Relaxed structures: I4mm Pb2ZrTiO6(110) [perovskite (100)] on P42/nmc ZrO2(001)

2 cells of Pb2ZrTiO6(110) on 5 of ZrO2(001), with [1-10] along [120]; the film is strained by +0.0% and −3.0% in the plane and +1.6% along its normal. The learned potential PET-MAD placed the film on the substrate, for up to three pairs of terminations. DFT then relaxed up to 6 Å on each side of the interface, with the rest of the substrate held and the rest of the film rigid, and the same atoms of each slab alone.

The strained slab of I4mm Pb2ZrTiO6(110) [perovskite (100)] alone (60 O, 20 Pb, 10 Ti and 10 Zr atoms), relaxed in r2SCAN+rVV10:
100
Lattice="3.5958 7.1917 0 -7.1917 3.5958 0 0 0 32" pbc="T T F"
O 0.877 7.394 6.728
O -2.632 9.388 6.701
O 0.107 1.236 7.017
O -3.616 3.103 6.995
O 1.704 4.74 6.958
O -1.764 6.486 6.978
Zr -1.859 2.02 7.07
O -0.878 3.918 7.098
O -4.498 5.663 7.13
Ti 0.045 5.8 7.13
Zr -3.546 7.615 7.064
Ti -5.446 3.805 7.153
Pb 0.895 3.03 8.481
Pb -2.702 4.83 8.492
O 0.103 5.822 8.946
O -1.85 1.936 9.043
O -5.464 3.69 8.975
O -3.486 7.66 9.03
Pb 2.623 6.7 9.261
Pb -0.969 8.44 9.319
O -0.129 1.029 11.048
O -1.855 6.574 11.044
Ti -1.82 2.184 11.064
O -3.54 2.919 11.054
O -0.82 3.747 11.11
Zr -5.39 4.017 11.067
O 1.934 4.869 11.065
Zr -0.061 5.696 11.056
O -4.444 5.774 11.082
Ti -3.637 7.549 11.057
O 0.924 7.509 11.063
O -2.562 9.171 11.108
O -1.747 1.985 13.025
Pb -2.83 5.089 13.04
Pb 2.563 6.887 13.04
O -3.545 7.379 13.025
Pb 0.768 3.291 13.137
O -5.331 3.786 13.136
O 0.063 5.584 13.136
Pb -1.03 8.685 13.137
O 0.028 1.052 15.116
Zr -1.835 2.182 15.127
O -3.683 2.914 15.122
O -0.754 3.867 15.117
Ti -5.426 4 15.127
O 1.71 4.712 15.122
O -4.449 5.578 15.124
Ti -0.032 5.798 15.127
O -1.77 6.446 15.116
O 0.945 7.376 15.124
Zr -3.633 7.575 15.127
O -2.552 9.261 15.117
Pb 0.765 3.291 17.124
O -5.343 3.783 17.108
O 0.051 5.581 17.108
Pb -1.033 8.685 17.124
O -1.735 1.988 17.22
Pb -2.828 5.089 17.221
Pb 2.566 6.887 17.221
O -3.533 7.382 17.22
O -0.088 1.116 19.205
Ti -1.83 2.202 19.211
O -3.568 2.85 19.199
O -0.853 3.78 19.207
Zr -5.431 3.98 19.211
O 1.826 4.648 19.199
O -4.35 5.665 19.201
Zr -0.037 5.777 19.211
O -1.886 6.51 19.205
O 1.044 7.463 19.201
Ti -3.628 7.596 19.211
O -2.651 9.174 19.207
O -1.731 2.005 21.19
Pb 0.739 3.218 21.211
Pb -2.749 5.054 21.16
Pb 2.645 6.852 21.16
O -3.529 7.399 21.19
Pb -1.059 8.612 21.211
O -5.382 3.748 21.304
O 0.011 5.546 21.304
O -0.181 0.704 23.193
O -0.456 3.676 23.225
O -1.979 6.098 23.193
O -2.254 9.07 23.225
Zr -1.876 2.172 23.297
Ti -5.43 3.996 23.334
Ti -0.036 5.794 23.334
Zr -3.674 7.566 23.297
O -3.536 3.304 23.424
O 1.857 5.102 23.424
O -4.859 5.772 23.383
O 0.534 7.57 23.383
Pb 0.618 3.306 25.241
O -5.697 3.686 25.174
O -0.303 5.484 25.174
Pb -1.18 8.7 25.241
O -1.359 2.041 25.285
Pb -2.615 5.19 25.261
Pb 2.779 6.988 25.261
O -3.157 7.435 25.285

The interface (130 O, 20 Pb, 10 Ti and 45 Zr atoms), relaxed in r2SCAN+rVV10:
205
Lattice="3.5958 7.1917 0 -7.1917 3.5958 0 0 0 51.84" pbc="T T F"
O -5.412 3.603 6.619
O -1.817 3.603 6.619
O 1.779 3.603 6.619
O -1.817 7.199 6.619
O 1.779 7.199 6.619
Zr -1.815 1.804 7.566
Zr -5.41 5.4 7.566
Zr -1.815 5.4 7.566
Zr 1.781 5.4 7.566
Zr -1.815 8.995 7.566
O -3.612 1.808 8.504
O -0.016 1.808 8.504
O -3.612 5.404 8.504
O -0.016 5.404 8.504
O -3.612 9 8.504
O -5.41 3.605 9.236
O -1.815 3.605 9.236
O 1.781 3.605 9.236
O -1.815 7.201 9.236
O 1.781 7.201 9.236
Zr -3.615 3.597 10.206
Zr -0.019 3.597 10.206
Zr -3.615 7.193 10.206
Zr -0.019 7.193 10.206
Zr 3.577 7.193 10.206
O -0.006 1.799 11.211
O -3.602 5.395 11.211
O -0.006 5.395 11.211
O -3.602 8.991 11.211
O -0.006 8.991 11.211
O -5.395 3.596 11.816
O -1.799 3.596 11.816
O 1.796 3.596 11.816
O -1.8 7.192 11.816
O 1.796 7.192 11.816
Zr -1.798 1.798 12.825
Zr -5.394 5.394 12.825
Zr -1.798 5.394 12.825
Zr 1.798 5.394 12.825
Zr -1.798 8.99 12.825
O -3.596 1.798 13.867
O 0 1.798 13.867
O -3.596 5.394 13.867
O 0 5.394 13.867
O -3.596 8.99 13.867
O -5.394 3.596 14.385
O -1.798 3.596 14.385
O 1.798 3.596 14.385
O -1.798 7.192 14.385
O 1.798 7.192 14.385
Zr 0 0 15.426
Zr -3.596 3.596 15.426
Zr 0 3.596 15.426
Zr -3.596 7.192 15.426
Zr 0 7.192 15.426
O -3.596 1.798 16.467
O 0 1.798 16.467
O -3.596 5.394 16.467
O 0 5.394 16.467
O -3.596 8.99 16.467
O -5.394 3.596 16.986
O -1.798 3.596 16.986
O 1.798 3.596 16.986
O -1.798 7.192 16.986
O 1.798 7.192 16.986
Zr -1.798 1.798 18.027
Zr -5.394 5.394 18.027
Zr -1.798 5.394 18.027
Zr 1.798 5.394 18.027
Zr -1.798 8.99 18.027
O -3.596 1.811 19.039
O 0 1.809 19.041
O -3.597 5.404 19.04
O 0 5.402 19.044
O -3.598 8.995 19.043
O -5.403 3.607 19.635
O -1.805 3.613 19.638
O -1.803 7.204 19.634
O 1.793 7.203 19.648
O 1.789 3.61 19.651
Zr 0.004 0.016 20.644
Zr -3.598 3.61 20.642
Zr -0.006 3.619 20.648
Zr -3.591 7.223 20.639
Zr -0.002 7.207 20.647
O -0.077 1.814 21.619
O -3.663 5.42 21.614
O -0.062 5.412 21.628
O -3.621 9.011 21.62
O -0.045 9.003 21.609
O -5.46 3.617 22.342
O -1.892 3.611 22.341
O -1.881 7.22 22.336
O 1.701 3.634 22.387
O 1.699 7.191 22.384
Zr -1.876 1.815 23.28
Zr -5.483 5.413 23.289
Zr -1.936 5.418 23.263
Zr -1.924 9.011 23.277
Zr 1.63 5.413 23.356
O -0.084 1.773 24.212
O -3.694 5.442 24.223
O -0.17 5.375 24.232
O -0.104 9.003 24.206
O -3.706 9.058 24.232
O 1.481 5.622 26.829
Pb -3.578 10.085 26.848
Pb 1.53 3.23 26.932
O -4.014 3.773 26.908
O -0.766 2.712 27.026
Pb -1.911 4.784 26.985
O -2.398 8.1 26.964
Pb -0.103 8.661 26.972
O -3.65 6.163 28.706
O -6.294 4.845 28.757
Zr 1.037 5.942 28.844
O -0.879 6.576 28.756
Ti -2.57 7.707 28.832
Ti -0.797 2.309 28.868
O 0.634 3.923 28.911
Zr -4.413 4.138 28.896
O 1.749 7.96 28.885
O -2.239 3.653 29.011
O -3.999 9.008 28.96
O -1.202 9.313 29.003
O -0.55 2.441 30.869
O -2.373 7.753 30.856
O -4.176 4.176 30.987
Pb -1.812 4.948 31.008
O 1.232 5.918 30.961
Pb -5.437 6.822 30.956
Pb -0.042 8.604 30.952
Pb -3.63 10.313 30.987
O -5.941 5.105 32.947
O -3.269 5.839 32.949
O -0.547 6.902 32.947
O 2.125 7.637 32.949
Zr -0.77 2.321 32.959
O -2.465 3.361 32.953
Ti -4.379 4.103 32.959
O 0.338 4.173 32.955
Ti 1.014 5.901 32.959
Zr -2.568 7.715 32.959
O -4.263 8.755 32.953
O -1.46 9.566 32.955
O -4.156 4.167 34.94
O 1.237 5.965 34.94
Pb -1.896 4.97 34.955
Pb -3.694 10.363 34.955
O -0.556 2.358 35.051
Pb -5.49 6.765 35.052
O -2.354 7.751 35.051
Pb -0.096 8.563 35.052
Ti -0.784 2.305 37.043
O -2.345 3.307 37.031
O 0.327 4.042 37.032
Zr -4.366 4.119 37.042
O -6.061 5.159 37.037
Zr 1.027 5.917 37.042
O -3.258 5.97 37.039
O -0.667 6.957 37.037
Ti -2.582 7.699 37.043
O 2.136 7.768 37.039
O -4.143 8.7 37.031
O -1.471 9.435 37.032
O -0.561 2.369 39.024
Pb -5.492 6.768 39.039
O -2.358 7.763 39.024
Pb -0.098 8.565 39.039
O -4.152 4.155 39.135
Pb -1.894 4.967 39.136
O 1.242 5.953 39.135
Pb -3.692 10.361 39.136
Zr -0.762 2.326 41.084
O -2.455 3.391 41.141
Ti -4.398 4.104 41.086
O 0.352 4.158 41.069
O -5.996 5.008 41.067
O -3.326 5.853 41.118
Ti 0.996 5.902 41.086
O -0.603 6.806 41.067
Zr -2.56 7.72 41.084
O 2.068 7.651 41.118
O -4.253 8.785 41.141
O -1.446 9.551 41.069
O -4.241 4.153 43.128
Pb -1.859 4.971 43.114
O 1.152 5.951 43.128
Pb -3.657 10.365 43.114
O -0.629 2.335 43.18
O -2.427 7.729 43.18
Pb -5.332 6.811 43.477
Pb 0.061 8.609 43.477
Ti -0.762 2.318 44.987
Ti -2.56 7.712 44.987
O -2.441 3.191 45.128
Zr -4.381 4.12 45.096
Zr 1.013 5.918 45.096
O -3.351 5.983 45.134
O 2.042 7.781 45.134
O -4.238 8.585 45.128
O 0.199 4.051 45.162
O -6.137 5.113 45.192
O -0.743 6.911 45.192
O -1.599 9.445 45.162

The strained slab of I4mm Pb2ZrTiO6(110) [perovskite (100)] alone (60 O, 20 Pb, 10 Ti and 10 Zr atoms), relaxed in r2SCAN+rVV10:
100
Lattice="3.5958 7.1917 0 -7.1917 3.5958 0 0 0 32" pbc="T T F"
O -4.213 4.582 6.851
Pb -1.968 5.115 6.875
O 1.181 6.379 6.851
Pb -5.472 6.561 6.9
Pb 3.426 6.913 6.876
Pb -0.078 8.359 6.9
O -0.457 2.033 6.962
O -2.255 7.427 6.963
O -2.563 2.855 8.741
O -0.099 4.193 8.711
O -4.361 8.249 8.741
O -1.897 9.587 8.712
Ti -0.773 2.302 8.803
Zr -4.348 4.056 8.837
Zr 1.045 5.854 8.837
Ti -2.571 7.695 8.803
O -5.861 5.464 8.91
O -2.894 5.751 8.94
O -0.467 7.261 8.91
O 2.5 7.549 8.941
O -0.534 2.334 10.825
O -2.332 7.727 10.825
O -4.179 4.209 10.94
O 1.215 6.007 10.94
Pb -5.384 6.675 10.918
Pb 0.01 8.473 10.918
Pb -1.834 5.011 10.969
Pb -3.632 10.405 10.969
Zr -0.764 2.326 12.926
O -2.459 3.366 12.921
Ti -4.373 4.108 12.926
O 0.344 4.177 12.922
O -5.935 5.109 12.915
O -3.263 5.844 12.916
Ti 1.021 5.906 12.926
O -0.541 6.907 12.915
O 2.131 7.642 12.916
Zr -2.562 7.72 12.926
O -4.257 8.759 12.921
O -1.454 9.571 12.922
O -4.15 4.171 14.907
Pb -1.89 4.974 14.923
O 1.244 5.969 14.907
Pb -3.688 10.368 14.923
O -0.55 2.362 15.018
Pb -5.484 6.77 15.019
O -2.347 7.756 15.018
Pb -0.09 8.568 15.019
Ti -0.777 2.31 17.01
O -2.339 3.311 16.998
O 0.333 4.046 17
Zr -4.36 4.124 17.01
O -6.055 5.164 17.004
Zr 1.033 5.922 17.01
O -3.252 5.975 17.006
O -0.661 6.962 17.004
Ti -2.575 7.704 17.01
O 2.142 7.773 17.006
O -4.137 8.705 16.998
O -1.465 9.44 17
O -0.554 2.374 18.991
Pb -5.485 6.772 19.006
O -2.352 7.767 18.991
Pb -0.092 8.57 19.006
O -4.145 4.16 19.102
Pb -1.888 4.972 19.103
O 1.248 5.958 19.102
Pb -3.686 10.366 19.103
O 0.358 4.162 21.036
O -5.99 5.012 21.034
O -0.596 6.81 21.034
O -1.44 9.556 21.036
Zr -0.756 2.33 21.052
O -2.449 3.396 21.109
Ti -4.392 4.109 21.053
O -3.319 5.858 21.085
Ti 1.002 5.907 21.053
Zr -2.554 7.724 21.052
O 2.074 7.656 21.085
O -4.247 8.79 21.109
O -0.623 2.34 23.147
O -4.235 4.158 23.095
Pb -1.853 4.976 23.081
O 1.158 5.956 23.095
O -2.421 7.734 23.147
Pb -3.651 10.37 23.081
Pb -5.326 6.816 23.444
Pb 0.067 8.614 23.444
Ti -0.756 2.323 24.954
Ti -2.554 7.717 24.954
O -2.434 3.196 25.095
Zr -4.375 4.125 25.064
O 0.205 4.056 25.13
Zr 1.019 5.923 25.064
O -3.345 5.988 25.101
O 2.049 7.786 25.101
O -4.232 8.59 25.095
O -1.593 9.449 25.13
O -6.13 5.117 25.159
O -0.737 6.915 25.159
